Relaxed structures from a DFT study of Cl at the Σ7 (321)[-111] symmetric tilt grain boundary in fcc Rh

They can include metastable forms and reference structures, such as a clean host or a free molecule. Learned potentials proposed many of the starting structures, and made any amorphous part.

A slab (1 Cl and 143 Rh atoms, net moment 10.8 μB), relaxed in r2SCAN with the first 24 atoms held:
144
Lattice="8.7772 -4.1051 0 2.1943 8.2103 0 0 0 36.84" pbc="T T F"
Rh 3.808 -0.15 16.514
Rh 1.614 3.955 16.514
Rh 8.196 3.955 16.514
Rh 6.025 -1.67 17.04
Rh 3.83 2.435 17.04
Rh 10.413 2.435 17.04
Rh 8.342 -2.913 17.57
Rh 6.148 1.192 17.57
Rh 3.953 5.297 17.57
Rh 1.571 -0.426 17.893
Rh 8.153 -0.427 17.893
Rh 5.959 3.678 17.893
Rh 4.862 -0.426 18.942
Rh 2.667 3.678 18.942
Rh 9.25 3.678 18.942
Rh 2.856 1.192 19.265
Rh 9.439 1.192 19.265
Rh 7.245 5.297 19.265
Rh 9.316 -1.67 19.795
Rh 7.122 2.435 19.795
Rh 4.927 6.54 19.795
Rh 0.517 -0.15 20.321
Rh 7.099 -0.15 20.321
Rh 4.905 3.955 20.321
Rh 1.697 0.467 6.492
Rh 8.28 0.467 6.492
Rh 6.085 4.572 6.492
Rh 3.847 -1.025 6.951
Rh 1.652 3.08 6.951
Rh 8.235 3.08 6.951
Rh 6.038 -2.503 7.415
Rh 3.843 1.602 7.415
Rh 1.649 5.708 7.415
Rh 6.042 0.14 7.868
Rh 3.848 4.245 7.869
Rh 10.431 4.245 7.869
Rh 8.214 -1.349 8.345
Rh 6.02 2.757 8.345
Rh 3.825 6.862 8.345
Rh 1.636 1.313 8.911
Rh 8.219 1.313 8.911
Rh 6.024 5.418 8.911
Rh 3.849 -0.137 9.418
Rh 1.655 3.968 9.418
Rh 8.238 3.968 9.418
Rh 6.047 -1.598 9.922
Rh 3.853 2.507 9.922
Rh 10.436 2.507 9.921
Rh 8.238 -3.061 10.416
Rh 6.043 1.044 10.416
Rh 3.849 5.149 10.416
Rh 1.642 -0.428 10.938
Rh 8.225 -0.428 10.938
Rh 6.031 3.677 10.938
Rh 1.642 2.211 11.424
Rh 8.225 2.211 11.424
Rh 6.031 6.316 11.424
Rh 3.842 0.739 11.919
Rh 1.648 4.844 11.919
Rh 8.231 4.844 11.919
Rh 6.029 -0.746 12.454
Rh 3.835 3.359 12.453
Rh 10.417 3.359 12.454
Rh 8.234 -2.212 12.944
Rh 6.04 1.893 12.944
Rh 3.846 5.998 12.944
Rh 1.652 0.436 13.453
Rh 8.235 0.436 13.453
Rh 6.04 4.541 13.453
Rh 3.846 -1.023 13.973
Rh 1.652 3.082 13.972
Rh 8.235 3.082 13.973
Rh 6.037 -2.489 14.482
Rh 3.843 1.617 14.482
Rh 1.649 5.722 14.482
Rh 6.024 0.14 15.004
Rh 3.83 4.246 15.003
Rh 10.412 4.246 15.004
Rh 8.221 -1.332 15.466
Rh 6.027 2.773 15.466
Rh 3.832 6.878 15.466
Rh 1.653 1.333 15.986
Rh 8.236 1.332 15.987
Rh 6.041 5.438 15.987
Rh 7.137 -2.772 20.846
Rh 4.944 1.334 20.848
Rh 2.751 5.438 20.846
Rh 4.928 -1.329 21.369
Rh 2.736 2.776 21.367
Rh 9.32 2.774 21.366
Rh 2.732 0.141 21.832
Rh 9.316 0.143 21.828
Rh 7.119 4.247 21.83
Rh 0.551 1.618 22.349
Rh 7.135 1.618 22.35
Rh 4.939 5.723 22.357
Rh 7.137 -1.022 22.859
Rh 4.941 3.085 22.864
Rh 2.747 7.18 22.872
Rh 4.942 0.438 23.384
Rh 2.748 4.54 23.388
Rh 9.328 4.539 23.378
Rh 4.939 -2.214 23.888
Rh 2.749 1.898 23.892
Rh 9.327 1.889 23.891
Rh 2.737 -0.734 24.389
Rh 9.323 -0.739 24.381
Rh 7.124 3.359 24.38
Rh 0.547 0.747 24.897
Rh 7.132 0.74 24.911
Rh 4.94 4.848 24.919
Rh 7.129 -1.898 25.398
Rh 4.935 2.21 25.408
Rh 2.743 6.325 25.405
Rh 4.939 -0.428 25.901
Rh 2.745 3.686 25.908
Rh 9.327 3.678 25.889
Rh 2.744 1.03 26.409
Rh 9.337 1.046 26.422
Rh 7.136 5.147 26.415
Rh 9.338 -1.598 26.898
Rh 7.15 2.507 26.913
Rh 4.944 6.597 26.945
Rh 0.561 -0.151 27.431
Rh 7.118 -0.152 27.406
Rh 4.938 3.983 27.438
Rh 7.122 -2.802 27.911
Rh 4.92 1.319 27.92
Rh 2.723 5.403 27.968
Rh 4.92 -1.353 28.481
Rh 2.737 2.797 28.468
Rh 9.334 2.757 28.477
Rh 9.317 0.124 28.908
Rh 2.754 0.17 28.945
Rh 7.145 4.244 28.962
Rh 0.558 1.627 29.393
Rh 7.148 1.589 29.412
Rh 4.92 5.668 29.464
Rh 7.135 -1.029 29.873
Rh 4.996 3.036 29.854
Rh 2.753 7.245 29.908
Rh 4.993 0.456 30.333
Rh 9.358 4.6 30.336
Cl 3.98 6.14 31.587

A slab (1 Cl and 144 Rh atoms, net moment 10.5 μB), relaxed in r2SCAN with the first 24 atoms held:
145
Lattice="8.7772 -4.1051 0 2.1943 8.2103 0 0 0 36.84" pbc="T T F"
Rh 3.808 -0.15 16.514
Rh 1.614 3.955 16.514
Rh 8.196 3.955 16.514
Rh 6.025 -1.67 17.04
Rh 3.83 2.435 17.04
Rh 10.413 2.435 17.04
Rh 8.342 -2.913 17.57
Rh 6.148 1.192 17.57
Rh 3.953 5.297 17.57
Rh 1.571 -0.426 17.893
Rh 8.153 -0.427 17.893
Rh 5.959 3.678 17.893
Rh 4.862 -0.426 18.942
Rh 2.667 3.678 18.942
Rh 9.25 3.678 18.942
Rh 2.856 1.192 19.265
Rh 9.439 1.192 19.265
Rh 7.245 5.297 19.265
Rh 9.316 -1.67 19.795
Rh 7.122 2.435 19.795
Rh 4.927 6.54 19.795
Rh 0.517 -0.15 20.321
Rh 7.099 -0.15 20.321
Rh 4.905 3.955 20.321
Rh 1.696 0.467 6.492
Rh 8.279 0.467 6.492
Rh 6.085 4.572 6.492
Rh 3.846 -1.025 6.951
Rh 1.652 3.08 6.951
Rh 8.235 3.08 6.951
Rh 6.037 -2.503 7.415
Rh 3.843 1.603 7.415
Rh 1.649 5.708 7.415
Rh 6.042 0.14 7.868
Rh 3.848 4.245 7.868
Rh 10.431 4.245 7.868
Rh 8.214 -1.348 8.345
Rh 6.02 2.757 8.345
Rh 3.825 6.862 8.345
Rh 1.636 1.313 8.911
Rh 8.218 1.313 8.911
Rh 6.024 5.418 8.911
Rh 3.849 -0.137 9.418
Rh 1.655 3.968 9.418
Rh 8.238 3.968 9.418
Rh 6.047 -1.598 9.922
Rh 3.853 2.508 9.922
Rh 10.436 2.508 9.922
Rh 8.237 -3.061 10.416
Rh 6.043 1.044 10.416
Rh 3.849 5.149 10.416
Rh 1.642 -0.428 10.938
Rh 8.225 -0.428 10.938
Rh 6.031 3.677 10.938
Rh 1.642 2.211 11.424
Rh 8.225 2.211 11.424
Rh 6.031 6.316 11.424
Rh 3.842 0.739 11.919
Rh 1.648 4.844 11.919
Rh 8.23 4.844 11.919
Rh 6.029 -0.746 12.453
Rh 3.835 3.36 12.453
Rh 10.417 3.359 12.453
Rh 8.234 -2.212 12.944
Rh 6.04 1.893 12.944
Rh 3.846 5.998 12.944
Rh 1.652 0.436 13.453
Rh 8.235 0.436 13.453
Rh 6.04 4.541 13.453
Rh 3.846 -1.023 13.973
Rh 1.652 3.082 13.972
Rh 8.235 3.082 13.972
Rh 6.037 -2.488 14.482
Rh 3.843 1.617 14.482
Rh 1.649 5.722 14.482
Rh 6.024 0.141 15.004
Rh 3.829 4.246 15.004
Rh 10.412 4.246 15.004
Rh 8.221 -1.332 15.466
Rh 6.026 2.773 15.466
Rh 3.832 6.878 15.466
Rh 1.653 1.333 15.987
Rh 8.236 1.333 15.987
Rh 6.041 5.438 15.987
Rh 7.139 -2.772 20.846
Rh 4.943 1.332 20.847
Rh 2.75 5.438 20.849
Rh 4.93 -1.333 21.368
Rh 2.735 2.774 21.368
Rh 9.318 2.774 21.369
Rh 2.732 0.141 21.83
Rh 9.315 0.141 21.832
Rh 7.122 4.248 21.828
Rh 0.551 1.617 22.352
Rh 7.135 1.615 22.351
Rh 4.941 5.723 22.352
Rh 7.136 -1.025 22.863
Rh 4.944 3.084 22.861
Rh 2.749 7.188 22.863
Rh 4.941 0.433 23.38
Rh 2.748 4.542 23.382
Rh 9.331 4.541 23.384
Rh 4.944 -2.212 23.894
Rh 2.746 1.892 23.889
Rh 9.331 1.893 23.893
Rh 2.737 -0.745 24.382
Rh 9.318 -0.748 24.379
Rh 7.127 3.363 24.382
Rh 0.55 0.738 24.918
Rh 7.132 0.74 24.907
Rh 4.94 4.847 24.917
Rh 7.13 -1.894 25.418
Rh 4.932 2.218 25.389
Rh 2.741 6.317 25.414
Rh 4.939 -0.419 25.893
Rh 2.739 3.678 25.893
Rh 9.322 3.674 25.896
Rh 2.756 1.048 26.42
Rh 9.331 1.039 26.419
Rh 7.144 5.151 26.422
Rh 9.339 -1.6 26.912
Rh 7.137 2.495 26.907
Rh 4.95 6.615 26.915
Rh 0.561 -0.137 27.42
Rh 7.145 -0.15 27.444
Rh 4.944 3.962 27.414
Rh 7.121 -2.79 27.942
Rh 4.921 1.309 27.935
Rh 2.729 5.41 27.924
Rh 4.915 -1.341 28.46
Rh 2.724 2.756 28.489
Rh 9.308 2.755 28.485
Rh 2.759 0.144 28.972
Rh 9.334 0.139 28.96
Rh 7.136 4.249 28.957
Rh 0.547 1.596 29.417
Rh 7.12 1.624 29.4
Rh 4.936 5.699 29.415
Rh 7.159 -1.042 29.941
Rh 4.943 3.083 29.876
Rh 2.756 7.177 29.879
Rh 9.384 4.524 30.345
Rh 2.789 4.574 30.343
Rh 4.966 0.466 30.376
Cl 6.134 -0.689 32.057

A slab (1 Cl and 144 Rh atoms, net moment 11.1 μB), relaxed in r2SCAN with the first 24 atoms held:
145
Lattice="8.7772 -4.1051 0 2.1943 8.2103 0 0 0 36.84" pbc="T T F"
Rh 3.808 -0.15 16.514
Rh 1.614 3.955 16.514
Rh 8.196 3.955 16.514
Rh 6.025 -1.67 17.04
Rh 3.83 2.435 17.04
Rh 10.413 2.435 17.04
Rh 8.342 -2.913 17.57
Rh 6.148 1.192 17.57
Rh 3.953 5.297 17.57
Rh 1.571 -0.426 17.893
Rh 8.153 -0.427 17.893
Rh 5.959 3.678 17.893
Rh 4.862 -0.426 18.942
Rh 2.667 3.678 18.942
Rh 9.25 3.678 18.942
Rh 2.856 1.192 19.265
Rh 9.439 1.192 19.265
Rh 7.245 5.297 19.265
Rh 9.316 -1.67 19.795
Rh 7.122 2.435 19.795
Rh 4.927 6.54 19.795
Rh 0.517 -0.15 20.321
Rh 7.099 -0.15 20.321
Rh 4.905 3.955 20.321
Cl 1.388 4.637 5.122
Rh 1.712 0.432 6.492
Rh 8.177 0.477 6.488
Rh 6.079 4.585 6.495
Rh 1.667 3.03 6.914
Rh 3.858 -1.029 6.96
Rh 8.222 3.112 6.961
Rh 6.041 -2.497 7.417
Rh 3.853 1.592 7.425
Rh 1.654 5.737 7.392
Rh 6.05 0.149 7.855
Rh 3.865 4.243 7.894
Rh 10.432 4.259 7.866
Rh 6.021 2.759 8.347
Rh 8.213 -1.341 8.371
Rh 3.832 6.865 8.355
Rh 1.642 1.334 8.887
Rh 8.213 1.313 8.914
Rh 6.026 5.417 8.919
Rh 3.835 -0.138 9.429
Rh 1.659 3.965 9.411
Rh 8.239 3.971 9.418
Rh 6.047 -1.592 9.921
Rh 3.856 2.505 9.928
Rh 10.435 2.492 9.881
Rh 8.244 -3.066 10.412
Rh 6.042 1.044 10.416
Rh 3.849 5.147 10.421
Rh 8.228 -0.424 10.942
Rh 6.034 3.678 10.942
Rh 1.633 -0.439 10.951
Rh 1.645 2.206 11.419
Rh 8.229 2.216 11.426
Rh 6.033 6.317 11.426
Rh 3.843 0.737 11.921
Rh 1.65 4.847 11.917
Rh 8.235 4.846 11.918
Rh 6.03 -0.746 12.455
Rh 3.836 3.357 12.456
Rh 10.418 3.362 12.456
Rh 8.236 -2.212 12.939
Rh 6.041 1.891 12.944
Rh 3.844 5.994 12.95
Rh 1.65 0.436 13.453
Rh 8.235 0.437 13.452
Rh 6.043 4.54 13.454
Rh 3.846 -1.024 13.974
Rh 1.651 3.081 13.969
Rh 8.234 3.082 13.971
Rh 6.039 -2.489 14.484
Rh 3.844 1.617 14.483
Rh 1.647 5.72 14.479
Rh 6.025 0.141 15.005
Rh 3.829 4.248 15.001
Rh 10.412 4.247 15.008
Rh 8.222 -1.331 15.466
Rh 6.025 2.773 15.468
Rh 3.831 6.879 15.469
Rh 1.654 1.334 15.987
Rh 8.237 1.333 15.988
Rh 6.041 5.438 15.987
Rh 7.139 -2.772 20.848
Rh 4.945 1.333 20.848
Rh 2.75 5.438 20.848
Rh 4.93 -1.332 21.369
Rh 2.736 2.773 21.369
Rh 9.319 2.773 21.369
Rh 2.733 0.141 21.831
Rh 9.315 0.141 21.831
Rh 7.121 4.246 21.831
Rh 0.552 1.617 22.353
Rh 7.135 1.617 22.353
Rh 4.94 5.722 22.353
Rh 7.138 -1.023 22.863
Rh 4.944 3.082 22.863
Rh 2.749 7.188 22.863
Rh 4.943 0.436 23.382
Rh 2.749 4.541 23.382
Rh 9.332 4.541 23.382
Rh 4.943 -2.212 23.891
Rh 2.749 1.893 23.891
Rh 9.332 1.893 23.891
Rh 2.738 -0.746 24.381
Rh 9.321 -0.746 24.381
Rh 7.126 3.36 24.381
Rh 0.551 0.739 24.915
Rh 7.134 0.739 24.916
Rh 4.94 4.844 24.916
Rh 7.128 -1.894 25.411
Rh 4.934 2.211 25.411
Rh 2.74 6.316 25.411
Rh 4.934 -0.428 25.896
Rh 2.74 3.678 25.896
Rh 9.322 3.678 25.896
Rh 2.752 1.044 26.419
Rh 9.335 1.044 26.419
Rh 7.141 5.149 26.419
Rh 9.339 -1.598 26.913
Rh 7.145 2.508 26.913
Rh 4.951 6.613 26.913
Rh 0.558 -0.137 27.417
Rh 7.141 -0.137 27.417
Rh 4.947 3.968 27.417
Rh 7.122 -2.792 27.924
Rh 4.928 1.313 27.924
Rh 2.733 5.418 27.924
Rh 4.923 -1.348 28.49
Rh 2.729 2.757 28.49
Rh 9.312 2.757 28.49
Rh 2.751 0.14 28.966
Rh 9.334 0.14 28.966
Rh 7.14 4.245 28.966
Rh 0.552 1.603 29.42
Rh 7.135 1.603 29.42
Rh 4.941 5.708 29.42
Rh 7.138 -1.025 29.884
Rh 4.944 3.08 29.884
Rh 2.75 7.185 29.884
Rh 4.988 0.467 30.342
Rh 2.794 4.572 30.342
Rh 9.377 4.572 30.342

A slab (1 Cl and 143 Rh atoms, net moment 2 μB), relaxed in r2SCAN with the first 24 atoms held:
144
Lattice="8.7772 -4.1051 0 2.1943 8.2103 0 0 0 36.84" pbc="T T F"
Rh 3.808 -0.15 16.514
Rh 1.614 3.955 16.514
Rh 8.196 3.955 16.514
Rh 6.025 -1.67 17.04
Rh 3.83 2.435 17.04
Rh 10.413 2.435 17.04
Rh 8.342 -2.913 17.57
Rh 6.148 1.192 17.57
Rh 3.953 5.297 17.57
Rh 1.571 -0.426 17.893
Rh 8.153 -0.427 17.893
Rh 5.959 3.678 17.893
Rh 4.862 -0.426 18.942
Rh 2.667 3.678 18.942
Rh 9.25 3.678 18.942
Rh 2.856 1.192 19.265
Rh 9.439 1.192 19.265
Rh 7.245 5.297 19.265
Rh 9.316 -1.67 19.795
Rh 7.122 2.435 19.795
Rh 4.927 6.54 19.795
Rh 0.517 -0.15 20.321
Rh 7.099 -0.15 20.321
Rh 4.905 3.955 20.321
Rh 1.696 0.467 6.492
Rh 8.278 0.467 6.492
Rh 6.084 4.572 6.492
Rh 3.846 -1.025 6.951
Rh 1.651 3.08 6.951
Rh 8.234 3.08 6.951
Rh 6.037 -2.502 7.415
Rh 3.842 1.603 7.415
Rh 1.648 5.708 7.415
Rh 6.042 0.14 7.868
Rh 3.847 4.246 7.868
Rh 10.43 4.245 7.868
Rh 8.213 -1.348 8.345
Rh 6.019 2.757 8.345
Rh 3.825 6.862 8.345
Rh 1.635 1.313 8.911
Rh 8.218 1.313 8.911
Rh 6.023 5.418 8.911
Rh 3.848 -0.137 9.418
Rh 1.654 3.969 9.418
Rh 8.237 3.969 9.418
Rh 6.047 -1.597 9.921
Rh 3.852 2.508 9.921
Rh 10.435 2.508 9.921
Rh 8.237 -3.061 10.416
Rh 6.043 1.044 10.416
Rh 3.848 5.149 10.416
Rh 1.641 -0.428 10.938
Rh 8.224 -0.428 10.938
Rh 6.03 3.678 10.938
Rh 1.641 2.211 11.424
Rh 8.224 2.211 11.424
Rh 6.03 6.316 11.424
Rh 3.841 0.739 11.919
Rh 1.647 4.844 11.919
Rh 8.23 4.844 11.919
Rh 6.028 -0.746 12.453
Rh 3.834 3.36 12.453
Rh 10.417 3.36 12.453
Rh 8.234 -2.212 12.944
Rh 6.04 1.893 12.944
Rh 3.845 5.998 12.944
Rh 1.651 0.436 13.453
Rh 8.234 0.436 13.453
Rh 6.04 4.541 13.453
Rh 3.846 -1.022 13.972
Rh 1.652 3.083 13.972
Rh 8.234 3.082 13.972
Rh 6.037 -2.488 14.482
Rh 3.843 1.617 14.482
Rh 1.649 5.722 14.482
Rh 6.023 0.141 15.004
Rh 3.83 4.246 15.003
Rh 10.412 4.246 15.004
Rh 8.221 -1.332 15.466
Rh 6.027 2.773 15.466
Rh 3.832 6.878 15.466
Rh 1.653 1.333 15.986
Rh 8.236 1.333 15.987
Rh 6.041 5.438 15.987
Rh 7.139 -2.772 20.847
Rh 4.946 1.335 20.848
Rh 2.75 5.439 20.847
Rh 4.927 -1.331 21.366
Rh 2.737 2.776 21.368
Rh 9.319 2.774 21.366
Rh 2.733 0.143 21.828
Rh 9.316 0.142 21.829
Rh 7.119 4.249 21.834
Rh 0.553 1.617 22.348
Rh 7.135 1.619 22.35
Rh 4.94 5.722 22.358
Rh 7.138 -1.024 22.858
Rh 4.941 3.084 22.868
Rh 2.747 7.181 22.873
Rh 4.944 0.439 23.381
Rh 2.749 4.54 23.387
Rh 9.332 4.537 23.379
Rh 4.94 -2.213 23.886
Rh 2.75 1.895 23.895
Rh 9.328 1.886 23.89
Rh 2.738 -0.731 24.378
Rh 9.324 -0.745 24.38
Rh 7.125 3.357 24.38
Rh 0.554 0.74 24.917
Rh 7.131 0.736 24.909
Rh 4.941 4.852 24.921
Rh 7.132 -1.9 25.399
Rh 4.936 2.21 25.42
Rh 2.746 6.32 25.404
Rh 4.939 -0.441 25.882
Rh 2.745 3.686 25.904
Rh 9.326 3.672 25.887
Rh 2.757 1.027 26.419
Rh 9.34 1.044 26.422
Rh 7.138 5.144 26.414
Rh 9.344 -1.594 26.901
Rh 7.149 2.503 26.91
Rh 4.946 6.595 26.956
Rh 7.118 -0.151 27.404
Rh 0.56 -0.149 27.416
Rh 4.939 3.977 27.433
Rh 7.123 -2.802 27.91
Rh 4.925 1.332 27.94
Rh 2.724 5.401 27.983
Rh 4.926 -1.343 28.472
Rh 2.741 2.792 28.462
Rh 9.324 2.752 28.48
Rh 9.317 0.125 28.913
Rh 7.161 4.244 28.943
Rh 2.753 0.156 28.969
Rh 0.56 1.632 29.396
Rh 7.145 1.586 29.409
Rh 4.912 5.726 29.448
Rh 7.137 -1.035 29.874
Rh 4.983 3.034 29.897
Rh 2.756 7.259 29.852
Rh 4.995 0.441 30.338
Rh 9.377 4.592 30.335
Cl 4.738 4.664 31.564

A slab (1 Cl and 144 Rh atoms, net moment 1.7 μB), relaxed in r2SCAN with the first 24 atoms held:
145
Lattice="8.7772 -4.1051 0 2.1943 8.2103 0 0 0 36.84" pbc="T T F"
Rh 3.808 -0.15 16.514
Rh 1.614 3.955 16.514
Rh 8.196 3.955 16.514
Rh 6.025 -1.67 17.04
Rh 3.83 2.435 17.04
Rh 10.413 2.435 17.04
Rh 8.342 -2.913 17.57
Rh 6.148 1.192 17.57
Rh 3.953 5.297 17.57
Rh 1.571 -0.426 17.893
Rh 8.153 -0.427 17.893
Rh 5.959 3.678 17.893
Rh 4.862 -0.426 18.942
Rh 2.667 3.678 18.942
Rh 9.25 3.678 18.942
Rh 2.856 1.192 19.265
Rh 9.439 1.192 19.265
Rh 7.245 5.297 19.265
Rh 9.316 -1.67 19.795
Rh 7.122 2.435 19.795
Rh 4.927 6.54 19.795
Rh 0.517 -0.15 20.321
Rh 7.099 -0.15 20.321
Rh 4.905 3.955 20.321
Rh 1.696 0.467 6.492
Rh 8.279 0.467 6.492
Rh 6.084 4.572 6.492
Rh 3.846 -1.025 6.951
Rh 1.651 3.08 6.951
Rh 8.234 3.08 6.951
Rh 6.037 -2.502 7.415
Rh 3.842 1.603 7.415
Rh 1.648 5.708 7.415
Rh 6.042 0.14 7.868
Rh 3.847 4.245 7.868
Rh 10.43 4.245 7.868
Rh 8.213 -1.348 8.345
Rh 6.019 2.757 8.345
Rh 3.825 6.862 8.345
Rh 1.635 1.313 8.911
Rh 8.218 1.313 8.911
Rh 6.024 5.418 8.911
Rh 3.848 -0.137 9.418
Rh 1.654 3.969 9.418
Rh 8.237 3.968 9.418
Rh 6.047 -1.597 9.921
Rh 3.852 2.508 9.921
Rh 10.435 2.508 9.921
Rh 8.237 -3.061 10.416
Rh 6.043 1.044 10.416
Rh 3.848 5.149 10.416
Rh 1.642 -0.428 10.938
Rh 8.224 -0.428 10.938
Rh 6.03 3.678 10.938
Rh 1.641 2.211 11.424
Rh 8.224 2.211 11.424
Rh 6.03 6.316 11.424
Rh 3.842 0.739 11.919
Rh 1.647 4.844 11.919
Rh 8.23 4.844 11.919
Rh 6.028 -0.746 12.453
Rh 3.834 3.36 12.453
Rh 10.417 3.36 12.453
Rh 8.234 -2.212 12.944
Rh 6.04 1.893 12.944
Rh 3.845 5.998 12.944
Rh 1.651 0.436 13.453
Rh 8.234 0.436 13.453
Rh 6.04 4.541 13.453
Rh 3.846 -1.023 13.972
Rh 1.651 3.082 13.972
Rh 8.234 3.082 13.973
Rh 6.037 -2.489 14.482
Rh 3.843 1.617 14.482
Rh 1.649 5.722 14.482
Rh 6.024 0.141 15.004
Rh 3.829 4.246 15.003
Rh 10.412 4.246 15.004
Rh 8.221 -1.332 15.466
Rh 6.026 2.773 15.466
Rh 3.832 6.878 15.466
Rh 1.653 1.333 15.986
Rh 8.236 1.332 15.987
Rh 6.041 5.438 15.987
Rh 7.138 -2.773 20.847
Rh 4.944 1.333 20.849
Rh 2.751 5.439 20.847
Rh 4.93 -1.332 21.369
Rh 2.735 2.775 21.369
Rh 9.319 2.773 21.369
Rh 2.731 0.141 21.828
Rh 9.316 0.143 21.831
Rh 7.12 4.246 21.83
Rh 0.552 1.619 22.348
Rh 7.135 1.617 22.352
Rh 4.94 5.723 22.356
Rh 7.138 -1.022 22.863
Rh 4.943 3.084 22.864
Rh 2.748 7.184 22.865
Rh 4.942 0.437 23.382
Rh 2.747 4.541 23.388
Rh 9.33 4.54 23.381
Rh 4.943 -2.214 23.89
Rh 2.749 1.896 23.893
Rh 9.332 1.893 23.893
Rh 2.734 -0.748 24.378
Rh 9.321 -0.744 24.385
Rh 7.125 3.358 24.381
Rh 0.548 0.744 24.897
Rh 7.134 0.739 24.917
Rh 4.938 4.842 24.918
Rh 7.13 -1.894 25.409
Rh 4.932 2.21 25.413
Rh 2.74 6.321 25.419
Rh 4.934 -0.429 25.894
Rh 2.738 3.674 25.907
Rh 9.327 3.683 25.893
Rh 2.746 1.029 26.402
Rh 9.335 1.046 26.419
Rh 7.14 5.149 26.417
Rh 9.341 -1.611 26.915
Rh 7.144 2.508 26.914
Rh 4.95 6.609 26.916
Rh 7.142 -0.137 27.417
Rh 4.945 3.966 27.418
Rh 0.56 -0.151 27.451
Rh 7.119 -2.794 27.923
Rh 4.92 1.308 27.923
Rh 2.729 5.419 27.934
Rh 4.921 -1.346 28.483
Rh 2.726 2.769 28.51
Rh 9.304 2.766 28.479
Rh 2.751 0.146 28.953
Rh 9.33 0.138 28.952
Rh 7.136 4.247 28.966
Rh 0.543 1.603 29.417
Rh 7.129 1.603 29.419
Rh 4.96 5.703 29.413
Rh 7.132 -1.017 29.879
Rh 4.95 3.071 29.881
Rh 2.744 7.219 29.93
Rh 4.982 0.464 30.342
Rh 9.335 4.604 30.347
Rh 2.8 4.535 30.364
Cl 2.599 6.167 32.057

A slab (1 Cl and 143 Rh atoms, net moment 3 μB), relaxed in r2SCAN with the first 24 atoms held:
144
Lattice="8.7772 -4.1051 0 2.1943 8.2103 0 0 0 36.84" pbc="T T F"
Rh 3.808 -0.15 16.514
Rh 1.614 3.955 16.514
Rh 8.196 3.955 16.514
Rh 6.025 -1.67 17.04
Rh 3.83 2.435 17.04
Rh 10.413 2.435 17.04
Rh 8.342 -2.913 17.57
Rh 6.148 1.192 17.57
Rh 3.953 5.297 17.57
Rh 1.571 -0.426 17.893
Rh 8.153 -0.427 17.893
Rh 5.959 3.678 17.893
Rh 4.862 -0.426 18.942
Rh 2.667 3.678 18.942
Rh 9.25 3.678 18.942
Rh 2.856 1.192 19.265
Rh 9.439 1.192 19.265
Rh 7.245 5.297 19.265
Rh 9.316 -1.67 19.795
Rh 7.122 2.435 19.795
Rh 4.927 6.54 19.795
Rh 0.517 -0.15 20.321
Rh 7.099 -0.15 20.321
Rh 4.905 3.955 20.321
Rh 1.697 0.466 6.492
Rh 8.28 0.466 6.492
Rh 6.086 4.571 6.492
Rh 3.847 -1.026 6.951
Rh 1.653 3.079 6.951
Rh 8.236 3.079 6.951
Rh 6.038 -2.503 7.415
Rh 3.844 1.602 7.415
Rh 1.65 5.707 7.415
Rh 6.043 0.14 7.868
Rh 3.849 4.245 7.868
Rh 10.432 4.245 7.868
Rh 8.215 -1.349 8.345
Rh 6.02 2.756 8.345
Rh 3.826 6.861 8.345
Rh 1.636 1.313 8.911
Rh 8.219 1.313 8.911
Rh 6.025 5.418 8.911
Rh 3.85 -0.137 9.418
Rh 1.655 3.968 9.418
Rh 8.238 3.968 9.418
Rh 6.048 -1.598 9.921
Rh 3.854 2.507 9.921
Rh 10.437 2.507 9.922
Rh 8.238 -3.061 10.416
Rh 6.044 1.044 10.416
Rh 3.85 5.149 10.416
Rh 1.643 -0.428 10.938
Rh 8.226 -0.428 10.938
Rh 6.031 3.677 10.938
Rh 1.643 2.211 11.424
Rh 8.226 2.211 11.424
Rh 6.031 6.316 11.424
Rh 3.843 0.738 11.919
Rh 1.648 4.843 11.919
Rh 8.231 4.843 11.919
Rh 6.029 -0.746 12.453
Rh 3.835 3.359 12.453
Rh 10.418 3.359 12.453
Rh 8.235 -2.213 12.944
Rh 6.04 1.893 12.944
Rh 3.846 5.998 12.944
Rh 1.652 0.436 13.453
Rh 8.235 0.436 13.453
Rh 6.041 4.541 13.453
Rh 3.846 -1.023 13.972
Rh 1.652 3.082 13.972
Rh 8.235 3.082 13.973
Rh 6.038 -2.489 14.482
Rh 3.843 1.616 14.482
Rh 1.649 5.722 14.482
Rh 6.024 0.14 15.003
Rh 3.83 4.246 15.003
Rh 10.413 4.246 15.004
Rh 8.221 -1.332 15.466
Rh 6.026 2.773 15.466
Rh 3.833 6.878 15.466
Rh 1.653 1.333 15.987
Rh 8.236 1.332 15.987
Rh 6.041 5.438 15.987
Rh 7.139 -2.772 20.844
Rh 4.944 1.335 20.848
Rh 2.752 5.437 20.848
Rh 4.93 -1.33 21.368
Rh 2.734 2.773 21.369
Rh 9.318 2.772 21.367
Rh 2.733 0.145 21.831
Rh 9.315 0.141 21.827
Rh 7.12 4.248 21.83
Rh 7.135 1.617 22.349
Rh 0.549 1.611 22.36
Rh 4.941 5.727 22.355
Rh 7.135 -1.024 22.863
Rh 4.942 3.084 22.862
Rh 2.748 7.187 22.857
Rh 4.942 0.439 23.383
Rh 2.75 4.543 23.384
Rh 9.327 4.536 23.379
Rh 4.94 -2.212 23.892
Rh 2.75 1.903 23.904
Rh 9.335 1.893 23.888
Rh 2.734 -0.742 24.377
Rh 9.322 -0.748 24.375
Rh 7.123 3.361 24.377
Rh 0.55 0.74 24.908
Rh 7.135 0.735 24.915
Rh 4.94 4.847 24.918
Rh 7.13 -1.894 25.391
Rh 4.942 2.216 25.416
Rh 2.743 6.32 25.416
Rh 4.935 -0.423 25.895
Rh 2.745 3.675 25.902
Rh 9.325 3.68 25.885
Rh 2.746 1.044 26.416
Rh 9.341 1.043 26.399
Rh 7.151 5.152 26.425
Rh 9.347 -1.601 26.908
Rh 7.127 2.496 26.904
Rh 4.946 6.62 26.915
Rh 7.144 -0.152 27.422
Rh 4.949 3.972 27.42
Rh 0.564 -0.16 27.462
Rh 7.127 -2.803 27.941
Rh 4.921 1.325 27.928
Rh 2.725 5.459 27.939
Rh 9.288 2.759 28.4
Rh 4.924 -1.347 28.487
Rh 2.725 2.789 28.546
Rh 2.755 0.146 28.922
Rh 9.334 0.149 28.932
Rh 7.158 4.244 28.972
Rh 0.55 1.622 29.382
Rh 7.123 1.603 29.416
Rh 4.958 5.707 29.38
Rh 7.133 -1.043 29.872
Rh 4.932 3.105 29.886
Rh 4.985 0.463 30.338
Rh 9.671 4.304 30.306
Rh 2.791 4.708 30.342
Cl 1.901 6.622 31.494
